Relaxed crystal structures

InNb2O6 (C2/m), relaxed in r2SCAN:
{"group": "C2/m", "cell": {"a": 10.024, "b": 3.814, "c": 7.116, "beta": 116.43}, "sites": [["In", "2a", 0, 0, 0], ["Nb", "4i", 0.179, 0, 0.6275], ["O", "4i", 0.0183, 0, 0.6926], ["O", "4i", 0.2962, 0, 0.4268], ["O", "4i", 0.3435, 0, 0.8871]]}

IrOs2O6 (P42/mnm), relaxed in r2SCAN:
{"group": "P4_2/mnm", "cell": {"a": 4.482, "c": 9.55}, "sites": [["Ir", "2a", 0, 0, 0], ["Os", "4e", 0, 0, 0.3338], ["O", "4f", 0.3115, 0.3115, 0], ["O", "8j", 0.3063, 0.3063, 0.3318]]}

IrOs2O6 (P42/mnm), relaxed in PBEsol:
{"group": "P4_2/mnm", "cell": {"a": 4.462, "c": 9.517}, "sites": [["Ir", "2a", 0, 0, 0], ["Os", "4e", 0, 0, 0.3336], ["O", "4f", 0.3126, 0.3126, 0], ["O", "8j", 0.3069, 0.3069, 0.3317]]}

RbRe2O6 (Fd-3m), relaxed in r2SCAN:
{"group": "Fd-3m", "origin": 2, "cell": {"a": 10.205}, "sites": [["Rb", "8b", 0.375, 0.375, 0.375], ["Re", "16c", 0, 0, 0], ["O", "48f", 0.3129, 0.125, 0.125]]}

WRe2O6 (P42/mnm), relaxed in r2SCAN:
{"group": "P4_2/mnm", "cell": {"a": 4.914, "c": 8.106}, "sites": [["W", "2a", 0, 0, 0], ["Re", "4e", 0, 0, 0.3287], ["O", "4f", 0.2813, 0.2813, 0], ["O", "8j", 0.2821, 0.2821, 0.335]]}

SnRe2O6 (P42/mnm), no spin, relaxed in r2SCAN:
{"group": "P4_2/mnm", "cell": {"a": 4.877, "c": 8.552}, "sites": [["Sn", "2a", 0, 0, 0], ["Re", "4e", 0, 0, 0.3544], ["O", "4f", 0.2837, 0.2837, 0], ["O", "8j", 0.2965, 0.2965, 0.3248]]}

RbOs2O6 (Fd-3m), relaxed in PBEsol:
{"group": "Fd-3m", "origin": 2, "cell": {"a": 10.107}, "sites": [["Rb", "8b", 0.375, 0.375, 0.375], ["Os", "16c", 0, 0, 0], ["O", "48f", 0.3148, 0.125, 0.125]]}

Pt2IrO6 (P42/mnm), relaxed in r2SCAN:
{"group": "P4_2/mnm", "cell": {"a": 4.53, "c": 9.506}, "sites": [["Ir", "2a", 0, 0, 0], ["Pt", "4e", 0, 0, 0.3334], ["O", "4f", 0.3039, 0.3039, 0], ["O", "8j", 0.3097, 0.3097, 0.3337]]}

BiRe2O6 (C2/c), relaxed in r2SCAN:
{"group": "C2/c", "cell": {"a": 16.088, "b": 4.929, "c": 5.537, "beta": 87.72}, "sites": [["Bi", "4e", 0, 0.2247, 0.25], ["Re", "8f", 0.3183, 0.2351, 0.3896], ["O", "8f", 0.429, 0.4039, 0.4173], ["O", "8f", 0.3605, 0.0258, 0.1143], ["O", "8f", 0.2158, 0.0196, 0.3307]]}

BiTa2O6 (P4/mmm), relaxed in PBEsol:
{"group": "P4/mmm", "cell": {"a": 3.94, "c": 8.003}, "sites": [["Bi", "1a", 0, 0, 0], ["Ta", "2h", 0.5, 0.5, 0.2618], ["O", "1c", 0.5, 0.5, 0], ["O", "1d", 0.5, 0.5, 0.5], ["O", "4i", 0, 0.5, 0.2319]]}

Pt2TaO6 (P42/mnm), relaxed in r2SCAN:
{"group": "P4_2/mnm", "cell": {"a": 4.668, "c": 9.467}, "sites": [["Ta", "2a", 0, 0, 0], ["Pt", "4e", 0, 0, 0.3317], ["O", "4f", 0.3062, 0.3062, 0], ["O", "8j", 0.3071, 0.3071, 0.3392]]}

Ir2WO6 (P42/mnm), relaxed in r2SCAN:
{"group": "P4_2/mnm", "cell": {"a": 4.644, "c": 9.143}, "sites": [["W", "2a", 0, 0, 0], ["Ir", "4e", 0, 0, 0.3299], ["O", "4f", 0.3019, 0.3019, 0], ["O", "8j", 0.3022, 0.3022, 0.3443]]}

PtIr2O6 (P42/mnm), relaxed in PBEsol:
{"group": "P4_2/mnm", "cell": {"a": 4.493, "c": 9.468}, "sites": [["Pt", "2a", 0, 0, 0], ["Ir", "4e", 0, 0, 0.3332], ["O", "4f", 0.3117, 0.3117, 0], ["O", "8j", 0.3068, 0.3068, 0.3317]]}

Pt2AuO6 (P42/mnm), relaxed in r2SCAN:
{"group": "P4_2/mnm", "cell": {"a": 4.546, "c": 9.797}, "sites": [["Au", "2a", 0, 0, 0], ["Pt", "4e", 0, 0, 0.3327], ["O", "4f", 0.3126, 0.3126, 0], ["O", "8j", 0.308, 0.308, 0.329]]}

PtAu2O6 (Pnnm), relaxed in r2SCAN:
{"group": "Pnnm", "cell": {"a": 4.566, "b": 4.51, "c": 10.029}, "sites": [["Pt", "2a", 0, 0, 0], ["Au", "4e", 0, 0, 0.3339], ["O", "4g", 0.2841, 0.3323, 0], ["O", "8h", 0.2868, 0.339, 0.3375]]}

HgPt2O6 (Pnnm), relaxed in PBEsol:
{"group": "Pnnm", "cell": {"a": 4.584, "b": 4.546, "c": 9.857}, "sites": [["Hg", "2a", 0, 0, 0], ["Pt", "4e", 0, 0, 0.3315], ["O", "4g", 0.2742, 0.3763, 0], ["O", "8h", 0.2519, 0.3549, 0.3213]]}

HgPt2O6 (Pnnm), relaxed in r2SCAN:
{"group": "Pnnm", "cell": {"a": 4.592, "b": 4.547, "c": 9.917}, "sites": [["Hg", "2a", 0, 0, 0], ["Pt", "4e", 0, 0, 0.3309], ["O", "4g", 0.2774, 0.368, 0], ["O", "8h", 0.2574, 0.351, 0.3211]]}

Pt2AuO6 (Pnnm), relaxed in r2SCAN:
{"group": "Pnnm", "cell": {"a": 4.56, "b": 4.486, "c": 9.754}, "sites": [["Au", "2a", 0, 0, 0], ["Pt", "4e", 0, 0, 0.3326], ["O", "4g", 0.2705, 0.3576, 0], ["O", "8h", 0.2659, 0.3523, 0.3277]]}
